Relaxed structures: amorphous SiO2/HfO2 with an oxide layer of 75% Ti and 25% Ba

Each slab has the added oxide between SiO2 below and HfO2 above. Learned potentials melted, quenched and relaxed it. DFT then relaxed only its middle, for up to 12 steps.

A slab (Ba2Hf24O110Si24Ti6), relaxed in r2SCAN:
166
Lattice="10.5 0 0 0 10.5 0 0 0 29" pbc="T T F"
O 7.251 0.693 5.28
O 0.292 7.362 5.311
O 4.544 0.043 5.364
O 1.915 9.595 5.435
O 9.718 9.804 5.396
O 3.735 7.748 5.505
O 0.119 4.393 5.728
O 5.562 2.706 5.753
Si 5.759 1.071 5.917
Si 0.486 8.895 5.88
Si 3.477 9.357 5.886
Si 8.717 0.44 6.012
O 9.642 1.796 6.01
O 4.323 5.068 6.01
Si 0.344 5.976 6.207
Si 3.5 6.407 6.467
Si 5.507 4.121 6.625
Si 10.071 3.192 6.722
O 1.92 6.02 6.685
O 6.832 5.11 6.757
O 9.479 6.137 7.137
O 5.866 0.78 7.513
O 8.721 3.647 7.487
O 0.529 8.757 7.514
O 3.595 9.379 7.514
O 8.28 10.356 7.483
Si 8.234 5.179 7.624
O 0.654 3.058 7.939
O 4.152 6.838 7.894
O 6.113 8.684 7.9
O 5.189 3.599 8.133
Si 6.819 10.139 8.166
Si 4.563 8.34 8.318
O 0.574 0.648 8.51
O 2.936 2.146 8.725
Si 0.458 9.596 8.886
Si 1.338 2.027 8.951
O 7.806 5.621 9.085
Si 4.306 2.861 9.281
O 7.049 10.44 9.727
O 1.8 9.396 9.794
O 4.466 8.588 9.925
O 9.774 8.988 9.854
O 5.133 1.665 9.975
O 3.974 3.959 10.393
O 1.003 2.361 10.515
Si 8.092 5.778 10.645
Si 6.203 0.815 10.787
O 9.566 6.478 10.848
O 7.017 6.796 11.247
Si 9.836 8.052 11.205
O 8.211 4.279 11.266
Si 1.637 9.429 11.402
Si 4.509 8.992 11.491
O 7.159 1.779 11.657
O 0.632 0.133 11.843
O 0.89 8.034 11.768
O 5.515 10.241 11.786
Si 0.55 1.745 11.95
Si 4.079 4.158 12.02
O 3.084 9.601 12.048
Si 8.089 2.975 12.21
O 9.595 2.375 12.315
O 5.387 5.103 12.354
O 4.761 7.772 12.486
O 8.975 8.519 12.457
O 2.761 4.81 12.556
O 4.594 2.757 12.683
Ti 6.169 6.596 12.873
Ba 0.513 5.179 13.035
O 1.462 2.193 13.203
O 7.447 3.379 13.644
O 8.062 6.119 13.624
O 6.74 8.302 13.976
Hf 5.704 2.238 14.231
Ti 8.405 7.992 14.151
O 6.816 0.671 14.685
Ti 2.196 1.354 14.695
O 3.991 1.282 14.818
O 5.689 5.828 14.974
O 1.581 10.213 15.04
Ba 4.535 9.286 15.155
O 9.005 9.715 15.172
Hf 7.675 4.882 15.3
O 0.369 7.568 15.253
O 1.472 4.911 15.401
O 9.445 4.042 15.497
O 3.361 6.887 15.774
Si 7.758 0.069 15.867
O 6.074 3.307 15.864
O 8.179 7.002 15.921
O 1.723 2.156 16.244
Si 4.755 6.211 16.218
Ti 1.541 6.559 16.215
Hf 0.301 9.326 16.406
Hf 0.461 3.698 16.714
O 6.779 9.529 16.653
O 8.277 1.208 16.916
O 5.534 7.33 17.152
O 7.39 4.961 17.328
Ti 7.479 7.86 17.315
O 4.494 5.212 17.515
O 1.485 8.073 17.514
O 4.043 10.475 17.533
O 0.893 5.469 17.67
O 9.086 9.166 17.687
Hf 5.765 3.634 17.818
O 1.253 0.057 17.875
Ti 2.79 1.395 18.096
O 4.354 2.371 18.221
O 9.578 3.359 18.358
O 1.781 3.003 18.61
O 8.388 7.015 18.718
Hf 8.466 1.633 18.851
O 7.147 3.161 19.2
Hf 8.359 4.958 19.181
Hf 4.925 6.816 19.175
O 6.304 8.438 19.235
Hf 5.041 10.055 19.222
Hf 1.759 9.194 19.297
Hf 1.509 4.754 19.45
O 3.659 8.422 19.39
O 6.804 0.543 19.692
Hf 8.851 8.828 19.66
O 9.755 0.442 19.806
O 3.072 0.486 19.802
O 6.46 5.708 19.835
O 3.164 5.811 19.82
O 0.116 8.261 19.895
O 10.186 5.484 19.95
O 1.423 4.489 21.491
O 4.922 4.487 21.489
O 8.42 4.49 21.492
O 1.424 9.74 21.488
O 4.921 9.736 21.49
O 8.42 9.739 21.487
O 1.423 1.766 21.684
O 4.921 1.763 21.684
O 8.421 1.766 21.683
O 1.421 7.015 21.682
O 4.921 7.012 21.684
O 8.421 7.014 21.683
Hf 3.171 0.649 21.975
Hf 6.671 0.649 21.974
Hf 10.171 0.652 21.971
Hf 3.17 5.898 21.972
Hf 6.67 5.898 21.975
Hf 10.17 5.9 21.975
Hf 1.423 3.235 23.075
Hf 4.922 3.234 23.073
Hf 8.422 3.234 23.074
Hf 1.422 8.485 23.071
Hf 4.922 8.482 23.073
Hf 8.422 8.485 23.07
O 3.172 4.526 23.445
O 6.669 4.525 23.447
O 10.171 4.528 23.447
O 3.171 9.775 23.447
O 6.672 9.776 23.446
O 10.171 9.778 23.44
O 3.172 2.085 23.501
O 6.672 2.085 23.5
O 10.171 2.087 23.499
O 3.171 7.334 23.497
O 6.672 7.335 23.5
O 10.171 7.337 23.498

A slab (Ba2Hf24O110Si24Ti6), relaxed in r2SCAN:
166
Lattice="10.5 0 0 0 10.5 0 0 0 29" pbc="T T F"
O 6.674 5.241 5.176
O 9.338 4.465 5.316
O 5.724 2.921 5.42
O 8.583 6.984 5.405
O 5.652 0.36 5.549
O 3.814 4.537 5.631
O 0.122 8.522 5.647
O 7.84 9.416 5.643
O 0.932 2.723 5.692
Si 8.158 5.497 5.805
O 5.369 8.294 5.796
O 1.144 0.239 5.89
Si 5.435 4.437 5.874
O 3.397 1.702 5.983
O 3.029 6.829 6.012
Si 9.041 8.372 6.061
Si 5.002 1.686 6.166
Si 6.322 9.556 6.209
Si 0.051 3.935 6.27
Si 1.845 1.586 6.393
O 1.177 5.092 6.492
O 2.973 9.179 6.537
Si 1.333 9.261 6.494
Si 2.759 5.348 6.593
Si 4.019 7.942 6.628
O 5.596 4.886 7.437
O 8.157 5.403 7.433
O 5.412 1.902 7.711
O 9.838 3.473 7.665
O 8.956 8.503 7.683
O 6.14 9.698 7.827
O 1.737 1.59 8.012
O 4.577 7.365 8.064
O 0.969 8.95 8.051
O 3.217 5.222 8.176
Si 8.679 4.283 8.483
Si 4.744 5.787 8.49
O 9.903 0.354 8.745
Si 9.995 9.21 8.696
O 7.448 3.324 8.941
Si 6.266 2.208 9.062
Si 0.685 1.299 9.245
Si 6.273 9.776 9.46
O 6.875 0.833 9.669
O 9.154 5.051 9.785
O 0.406 2.78 9.916
O 5.05 5.41 9.999
O 5.18 2.759 10.175
O 7.391 8.745 10.166
O 9.94 8.654 10.201
O 4.921 9.675 10.242
O 2.801 3.875 10.514
O 1.294 0.527 10.564
Si 4.391 4.082 10.69
Si 1.309 3.551 11.044
Si 8.642 8.336 11.119
Si 9.488 5.33 11.318
O 0.574 4.949 11.474
O 8.902 6.801 11.611
Si 1.129 0.88 12.161
O 4.677 4.35 12.232
Ba 4.955 0.358 12.34
O 1.424 2.506 12.296
O 8.776 4.357 12.401
O 8.559 9.106 12.546
O 10.113 0.69 12.737
O 2.225 0.028 12.981
Si 8.865 10.425 13.45
O 7.487 0.764 13.546
O 6.805 3.024 13.607
Si 7.994 4.12 13.772
Ti 5.138 3.906 13.874
O 4.239 2.379 14.132
O 7.031 5.433 14.088
O 0.522 8.815 14.165
O 5.745 7.811 14.666
Ti 2.037 9.65 14.71
O 4.374 5.221 14.848
O 4.112 10.174 14.923
O 8.844 3.435 14.97
O 9.012 10.298 15.11
Si 6.766 6.653 15.152
Hf 7.49 1.738 15.374
O 2.962 8.093 15.368
O 2.034 0.956 15.567
O 8.226 7.22 15.57
Hf 9.853 8.425 15.751
Ti 4.718 8.764 15.909
Hf 4.05 1.562 15.952
Ba 0.833 4.165 15.994
O 5.993 0.647 16.221
O 6.146 3.249 16.189
O 0.583 6.851 16.193
O 3.362 3.397 16.59
Ti 4.457 4.876 16.636
O 6.185 6.077 16.582
O 1.056 9.401 16.585
Ti 1.979 7.581 17.165
O 6.34 8.778 17.211
O 3.098 5.929 17.317
Ti 1.385 0.614 17.402
O 0.281 1.993 17.431
O 8.134 1.681 17.497
O 3.718 8.553 17.609
O 8.952 8.576 17.733
O 3.181 1.003 17.776
O 8.302 5.034 17.963
Hf 7.468 7.048 18.02
Hf 6.867 0.023 18.147
Hf 6.808 3.519 18.154
O 5.066 4.518 18.466
O 5.811 1.834 18.661
O 1.038 5.097 18.679
O 1.071 7.893 18.709
O 0.392 0.024 19.022
Hf 9.589 1.628 19.212
Hf 2.992 4.939 19.22
O 6.071 7.207 19.34
Hf 9.729 4.833 19.493
Hf 4.449 8.368 19.508
Hf 9.961 8.718 19.48
O 5.533 10.095 19.527
Hf 4.104 1.25 19.563
O 8.344 10.321 19.72
O 8.091 3.223 19.819
O 8.839 6.851 19.756
O 0.108 3.094 19.872
O 3.104 3.055 19.926
O 3.183 6.746 19.978
O 3.085 10.082 20.023
O 4.274 1.445 21.582
O 9.526 1.453 21.586
O 4.269 4.948 21.577
O 9.52 4.962 21.583
O 4.276 8.443 21.585
O 9.528 8.467 21.594
O 1.745 1.451 21.779
O 6.995 1.452 21.782
O 1.739 4.951 21.77
O 6.992 4.957 21.777
O 1.746 8.454 21.781
O 6.998 8.456 21.789
Hf 2.856 3.202 22.059
Hf 8.105 3.206 22.063
Hf 2.859 6.7 22.06
Hf 8.11 6.706 22.073
Hf 2.861 10.201 22.065
Hf 8.114 10.206 22.077
Hf 5.521 1.449 23.17
Hf 0.272 1.455 23.171
Hf 0.271 4.955 23.166
Hf 5.517 4.95 23.165
Hf 5.523 8.449 23.173
Hf 0.277 8.456 23.177
O 4.22 3.201 23.535
O 9.471 3.213 23.537
O 4.224 6.694 23.538
O 9.479 6.71 23.547
O 4.226 10.198 23.543
O 1.415 3.205 23.588
O 6.662 3.202 23.588
O 1.421 6.7 23.588
O 6.667 6.699 23.598
O 1.421 10.206 23.594
O 6.667 10.203 23.599
O 9.477 10.214 23.557

A slab (Ba2Hf24O110Si24Ti6), relaxed in r2SCAN:
166
Lattice="10.5 0 0 0 10.5 0 0 0 29" pbc="T T F"
O 9.456 5.36 5.338
O 4.896 7.964 5.334
O 6.75 5.894 5.359
O 4.37 0.25 5.634
O 0.571 7.324 5.634
O 1.628 4.806 5.72
O 2.514 9.02 5.735
O 4.18 5.397 5.792
Si 5.356 6.507 5.953
O 6.089 2.103 6.101
O 3.513 2.834 6.079
Si 0.357 5.767 6.073
Si 4.083 9.208 6.058
O 0.042 10.028 6.088
Si 8.049 5.33 6.165
Si 1.043 8.726 6.295
Si 3.06 4.377 6.393
Si 4.574 1.642 6.452
O 7.927 3.803 6.673
O 8.487 1.21 6.87
Si 7.349 2.369 7.081
Si 9.803 0.37 7.292
O 8.207 6.273 7.485
O 5.62 6.753 7.535
O 4.476 9.098 7.639
O 0.142 5.611 7.694
O 1.114 8.47 7.887
O 0.369 1.413 7.997
O 2.906 4.525 8.016
O 4.504 1.344 8.057
O 9.441 9.755 8.421
Si 4.758 7.742 8.473
O 6.78 2.412 8.617
Si 9.351 6.058 8.599
O 3.315 7.041 8.639
Si 0.017 8.71 9.045
Si 3.054 5.557 9.238
Si 5.505 1.679 9.282
O 9.693 7.396 9.366
Si 0.172 1.671 9.653
O 5.721 8.175 9.739
O 6.117 0.3 9.813
O 10.383 3.215 9.82
O 8.843 5.133 9.813
O 4.356 5.109 10.104
O 1.752 5.605 10.173
O 9.331 0.969 10.303
O 4.77 2.53 10.437
O 0.212 9.244 10.541
Si 6.27 9.439 10.621
O 1.348 1.207 10.727
Si 9.53 4.124 10.861
O 7.886 9.403 11.106
Si 9.38 10.072 11.122
Si 4.352 3.906 11.21
O 8.301 3.498 11.727
O 2.831 3.903 11.816
Si 1.704 5.135 11.758
O 5.202 9.559 11.835
O 0.139 4.629 11.928
Si 1.272 0.598 12.246
O 5.448 4.234 12.361
O 2.542 10.048 12.486
O 10.231 10.389 12.54
O 1.964 6.314 12.758
Si 4.17 10.246 12.872
O 4.352 1.311 13.145
Si 8.011 3.128 13.281
O 1.324 1.636 13.464
O 5.207 6.685 13.516
O 6.851 2.074 13.62
O 9.401 2.525 13.832
O 7.672 8.488 13.8
Ti 5.753 5.065 13.955
Ba 1.188 8.061 14.092
O 7.667 4.481 14.21
O 4.633 9.446 14.228
Si 0.365 2.404 14.534
Ti 6.222 7.945 14.465
Ti 5.091 2.089 14.679
O 1.106 3.796 14.844
O 4.837 3.849 14.982
Ba 8.211 0.164 15.126
O 6.682 6.393 15.645
O 9.811 6.291 15.677
O 3.549 1.14 15.824
O 10.495 1.522 15.843
O 2.198 6.298 15.818
O 6.111 1.435 16.033
Ti 0.728 5.203 15.977
Ti 8.22 4.919 16.148
O 2.836 8.893 16.08
O 6.177 8.95 16.094
Ti 4.353 9.818 16.14
O 9.701 3.95 16.637
O 7.268 3.748 17.27
Hf 2.782 7.32 17.481
Hf 6.368 7.411 17.567
O 8.333 8.605 17.578
O 4.652 6.047 17.741
O 0.94 8.323 17.698
O 4.531 8.431 17.659
O 1.184 0.511 17.804
O 8.211 1.013 17.805
Hf 2.943 1.6 17.761
O 0.918 5.804 17.841
O 8.115 6.034 17.779
O 4.695 0.388 17.851
Hf 10.141 1.911 17.867
Hf 6.275 1.967 18.055
O 1.512 3.043 18.143
O 4.359 3.012 18.162
Hf 9.797 7.292 18.16
Hf 4.727 4.728 19.23
Hf 8.154 9.905 19.225
O 9.667 3.38 19.254
Hf 7.979 4.571 19.281
O 6.442 8.64 19.285
Hf 1.124 9.683 19.311
Hf 0.935 4.545 19.359
O 2.825 8.5 19.427
Hf 4.606 9.591 19.392
O 6.421 3.35 19.591
O 2.923 0.638 19.706
O 6.405 0.647 19.723
O 9.94 0.666 19.686
O 2.837 5.424 19.705
O 6.384 5.92 19.73
O 9.819 8.63 19.656
O 9.807 5.902 19.778
O 1.116 4.725 21.409
O 4.623 4.726 21.411
O 8.117 4.722 21.412
O 1.116 9.975 21.408
O 4.626 9.975 21.41
O 8.117 9.973 21.413
O 1.116 1.998 21.601
O 4.618 2 21.603
O 8.115 1.998 21.609
O 1.118 7.249 21.601
O 4.62 7.25 21.604
O 8.118 7.248 21.606
Hf 2.868 0.886 21.892
Hf 6.367 0.882 21.898
Hf 9.866 0.883 21.895
Hf 2.869 6.135 21.892
Hf 6.369 6.133 21.896
Hf 9.867 6.134 21.894
Hf 1.117 3.469 22.99
Hf 4.618 3.469 22.993
Hf 8.117 3.469 22.996
Hf 1.12 8.719 22.991
Hf 4.621 8.719 22.993
Hf 8.12 8.718 22.995
O 2.866 2.321 23.416
O 6.365 2.319 23.423
O 9.868 2.321 23.42
O 2.867 4.761 23.362
O 6.367 4.759 23.369
O 9.866 4.761 23.367
O 2.869 7.572 23.418
O 6.369 7.568 23.422
O 9.871 7.571 23.419
O 2.869 10.012 23.361
O 6.368 10.009 23.371
O 9.868 10.011 23.368

A slab (Ba2Hf24O110Si24Ti6), relaxed in r2SCAN:
166
Lattice="10.5 0 0 0 10.5 0 0 0 29" pbc="T T F"
O 3.771 7.743 5.203
O 9.585 5.311 5.307
O 9.465 2.635 5.43
O 9.933 0.17 5.481
O 1.26 6.575 5.48
O 5.697 9.625 5.484
O 1.648 9.165 5.581
O 7.476 1.032 5.844
Si 2.315 7.725 5.899
O 9.752 8.157 5.86
Si 10.224 6.617 6.045
O 6.062 6.858 5.974
Si 5.131 8.196 5.99
Si 9.016 1.282 6.197
O 4.958 1.707 6.18
Si 9.757 3.975 6.235
Si 0.182 9.459 6.197
Si 6.038 0.501 6.307
O 5.662 4.224 6.549
O 0.708 3.971 6.952
Si 4.71 3.021 7.118
O 3.136 3.356 7.146
Si 5.891 5.716 7.148
O 8.655 4.036 7.423
O 2.402 7.455 7.51
O 9.818 6.382 7.616
O 4.741 8.423 7.561
O 9.345 1.273 7.818
O 0.458 9.829 7.773
O 6.136 0.165 7.866
Si 1.774 3.389 8.017
O 4.539 5.926 8.04
O 7.151 5.95 8.137
Si 8.667 5.42 8.257
Si 3.788 7.325 8.316
O 1.317 1.88 8.448
Si 0.189 0.711 8.607
O 5.104 2.772 8.663
O 1.933 4.429 9.22
Si 6.434 10.314 9.483
O 9.052 5.221 9.788
O 3.476 7.588 9.84
O 7.875 9.634 10.001
O 5.428 9.212 10.135
O 10.411 0.657 10.176
Si 5.263 2.499 10.229
O 6.314 1.236 10.304
Si 1.856 4.605 10.825
Si 4.63 8.015 10.891
O 3.912 2.001 10.971
O 5.682 3.909 10.959
Si 9.641 5.918 11.114
O 9.234 7.514 11.094
O 0.757 5.756 11.171
O 5.442 6.626 11.235
O 1.493 3.158 11.435
O 3.3 5.087 11.374
Si 8.446 8.916 11.368
Si 10.111 0.983 11.729
Si 4.889 5.152 11.699
O 9.175 2.256 12.1
O 3.823 8.566 12.128
O 9.407 10.039 12.166
Ti 2.624 1.885 12.27
O 9.013 5.016 12.295
O 7.312 8.621 12.51
O 0.989 0.935 12.606
Si 8.993 3.593 13.096
O 3.604 0.411 13.258
O 5.005 4.951 13.312
Si 3.352 9.315 13.467
O 2.79 2.977 13.724
O 1.778 8.969 13.722
O 7.554 3.51 13.873
Si 7.773 8.013 13.986
O 9.41 8.1 14.002
O 10.248 3.624 14.116
O 7.393 6.454 14.147
Ti 0.104 9.545 14.184
Ba 5.87 1.214 14.588
O 4.318 8.656 14.608
Ti 3.65 4.411 14.668
O 10.093 0.712 14.819
Ti 6.634 4.949 14.893
O 3.008 6.141 15.023
Hf 0.993 2.411 15.133
O 7.16 8.973 15.145
O 5.043 3.619 15.46
O 2.098 0.909 15.938
O 2.199 3.789 16.001
O 5.507 6.127 15.969
Ba 0.412 6.489 15.958
Ti 3.925 7.477 15.977
O 0.186 9.155 15.968
O 7.601 4.704 16.438
Ti 10.255 0.253 16.783
O 10.217 2.298 16.75
O 2.876 8.668 16.773
O 5.143 10.389 16.816
Hf 6.687 9.157 17.112
Hf 3.154 0.13 17.425
O 8.538 10.321 17.372
O 7.214 1.982 17.738
O 2.284 5.886 17.705
O 7.794 7.402 17.746
O 5.124 7.742 17.737
Hf 6.403 5.852 17.83
Hf 2.94 4.01 17.912
Hf 8.917 3.445 17.986
O 3.921 2.062 18.133
O 10.121 4.99 18.074
O 1.024 0.131 18.196
O 4.794 4.645 18.367
O 0.696 7.81 18.482
Hf 5.765 2.807 18.788
O 7.249 4.308 18.934
O 6.768 9.478 19.166
Hf 8.033 0.662 19.308
Hf 1.004 5.853 19.308
O 3.16 9.665 19.379
O 9.341 2.129 19.459
O 1.882 4.063 19.488
Hf 8.189 7.939 19.683
Hf 4.383 8.076 19.654
Hf 0.991 9.211 19.657
O 9.443 9.633 19.862
O 6.273 6.991 20.013
O 6.35 1.518 20.141
O 2.806 7.002 20.122
O 9.708 6.734 20.19
O 1.014 2.991 21.749
O 4.519 2.99 21.743
O 8.018 2.992 21.746
O 1.019 8.242 21.759
O 4.521 8.243 21.759
O 8.022 8.245 21.76
O 1.018 0.464 21.946
O 4.518 0.463 21.945
O 1.02 5.716 21.947
O 4.52 5.717 21.942
O 8.019 5.719 21.948
O 8.018 0.464 21.953
Hf 2.768 1.581 22.229
Hf 6.268 1.579 22.231
Hf 9.768 1.582 22.235
Hf 2.77 6.833 22.24
Hf 6.269 6.834 22.239
Hf 9.77 6.835 22.241
Hf 1.018 4.245 23.333
Hf 4.518 4.244 23.328
Hf 8.017 4.243 23.331
Hf 1.018 9.498 23.342
Hf 4.518 9.498 23.343
Hf 8.018 9.496 23.346
O 6.267 2.95 23.7
O 2.769 2.952 23.698
O 9.765 2.951 23.706
O 2.768 8.204 23.713
O 6.27 8.202 23.715
O 9.771 8.204 23.716
O 2.768 0.148 23.764
O 6.265 0.145 23.767
O 9.769 0.147 23.767
O 2.77 5.392 23.761
O 6.266 5.391 23.76
O 9.768 5.392 23.761

A slab (Ba2Hf24O110Si24Ti6), relaxed in r2SCAN:
166
Lattice="10.5 0 0 0 10.5 0 0 0 29" pbc="T T F"
O 0.125 0.099 5.158
O 0.422 7.996 5.215
O 2.744 9.601 5.365
O 8.546 9.056 5.461
O 8.246 1.367 5.582
Si 1.164 9.407 5.623
O 8.871 6.288 5.725
O 7.656 3.997 5.766
Si 9.131 0.048 5.864
Si 9.46 7.758 5.945
O 4.395 0.877 6.314
O 6.388 6.367 6.302
O 4.925 8.612 6.379
Si 7.702 5.45 6.501
Si 3.871 9.848 6.549
Si 7.792 2.586 6.572
O 3.899 6.18 7.022
O 3.931 3.467 7.126
Si 5.206 7.167 7.062
O 6.352 2.299 7.225
O 1.158 9.436 7.235
Si 4.771 2.083 7.358
O 9.299 10.493 7.494
O 9.624 7.905 7.581
O 8.867 2.793 7.783
Si 3.706 4.853 7.958
Si 10.282 9.322 8.041
O 7.91 5.144 8.106
O 3.472 9.816 8.137
O 5.641 7.363 8.627
O 2.251 5.004 8.656
O 4.45 1.598 8.871
Si 8.786 3.986 8.894
O 10.313 4.454 9.097
O 4.853 4.925 9.116
Si 3.493 0.379 9.337
Si 1 5.394 9.58
O 0.136 9.386 9.6
O 2.048 0.973 9.776
O 0.321 6.857 9.762
Si 5.312 6.304 9.888
O 8.425 3.398 10.386
Si 10.244 8.144 10.573
O 4.086 10.17 10.646
O 6.708 6.031 10.694
O 8.681 8.519 10.843
O 4.089 6.667 10.936
O 1.716 5.063 10.99
O 10.406 1.667 11.133
O 6.608 10.141 11.205
Si 1.462 1.239 11.256
Si 9.306 2.774 11.637
Si 5.154 0.13 11.756
Si 7.631 9.105 11.946
O 0.539 8.167 11.965
O 4.915 1.724 12.085
O 2.342 2.34 12.072
Ti 2.835 5.814 12.115
O 9.152 6.142 12.085
Si 7.483 6.183 12.117
O 1.622 10.477 12.277
O 10.252 3.836 12.41
O 3.867 4.375 12.494
O 7.102 7.702 12.633
Si 3.791 2.746 12.739
O 8.363 2.169 12.792
Si 1.402 9.028 13.011
Si 10.2 5.303 13.1
O 4.956 9.703 13.051
O 7.061 5.035 13.162
O 2.833 8.223 13.185
O 8.189 9.924 13.215
O 1.217 5.861 13.307
Si 4.117 8.779 14.058
Ti 7.869 1.065 14.206
O 3.746 2.61 14.338
O 0.758 9.284 14.424
O 9.391 5.229 14.514
O 4.915 7.443 14.498
Ba 0.947 1.394 14.719
O 6.071 1.071 14.793
Ti 7.589 4.64 14.918
Ba 9.056 8.191 15.074
O 9.076 0.596 15.305
O 5.433 4.654 15.261
O 3.809 9.719 15.345
O 7.763 3.036 15.754
Ti 3.7 3.916 15.805
Ti 5.269 6.371 15.907
O 7.333 6.159 15.956
Ti 5.312 0.196 16.101
O 2.07 3.119 16.122
O 3.421 5.771 16.336
O 6.587 9.433 16.278
O 5.755 7.173 17.543
O 6.234 1.08 17.627
O 4.096 3.518 17.561
O 0.911 8.034 17.646
O 3.678 0.713 17.659
O 1.08 0.897 17.709
O 8.551 8.019 17.824
O 8.765 0.974 17.897
O 6.411 4.442 17.872
O 8.941 4.515 17.864
O 3.424 8.063 17.931
Hf 7.626 2.786 17.966
Hf 2.167 6.402 18.029
Hf 7.547 9.858 18.041
Hf 2.228 2.61 18.076
O 1.402 4.517 18.077
Hf 7.521 6.12 18.162
Hf 2.22 9.694 18.19
Hf 4.892 0.945 19.313
Hf 5.018 4.309 19.34
Hf 4.876 7.789 19.316
Hf 10.069 7.993 19.313
O 5.988 9.568 19.27
Hf 10.161 0.971 19.357
Hf 10.275 4.489 19.374
O 6.123 2.611 19.561
O 0.792 2.651 19.572
O 3.53 6.042 19.571
O 0.781 6.36 19.569
O 0.775 9.693 19.609
O 8.793 2.733 19.748
O 6.107 6.147 19.728
O 3.531 2.607 19.777
O 8.801 6.238 19.791
O 8.744 9.705 19.793
O 3.478 9.775 19.816
O 4.655 0.927 21.441
O 4.655 4.434 21.446
O 4.654 7.927 21.443
O 9.907 0.928 21.453
O 9.906 4.431 21.454
O 9.907 7.925 21.453
O 2.128 0.927 21.639
O 7.379 0.928 21.643
O 2.125 4.431 21.634
O 7.38 4.429 21.643
O 2.125 7.925 21.64
O 7.379 7.929 21.646
Hf 3.244 2.68 21.921
Hf 8.497 2.678 21.934
Hf 3.245 6.178 21.926
Hf 8.497 6.18 21.937
Hf 3.243 9.676 21.923
Hf 8.495 9.679 21.935
Hf 0.662 0.927 23.034
Hf 5.905 0.927 23.028
Hf 0.663 4.428 23.035
Hf 5.909 4.429 23.031
Hf 0.66 7.926 23.038
Hf 5.904 7.928 23.032
O 4.612 2.679 23.395
O 9.867 2.678 23.408
O 4.611 6.187 23.404
O 9.864 6.184 23.414
O 4.612 9.68 23.396
O 9.868 9.68 23.407
O 1.81 2.68 23.451
O 7.053 2.678 23.455
O 1.809 6.173 23.457
O 7.053 6.177 23.459
O 1.81 9.675 23.456
O 7.054 9.679 23.459
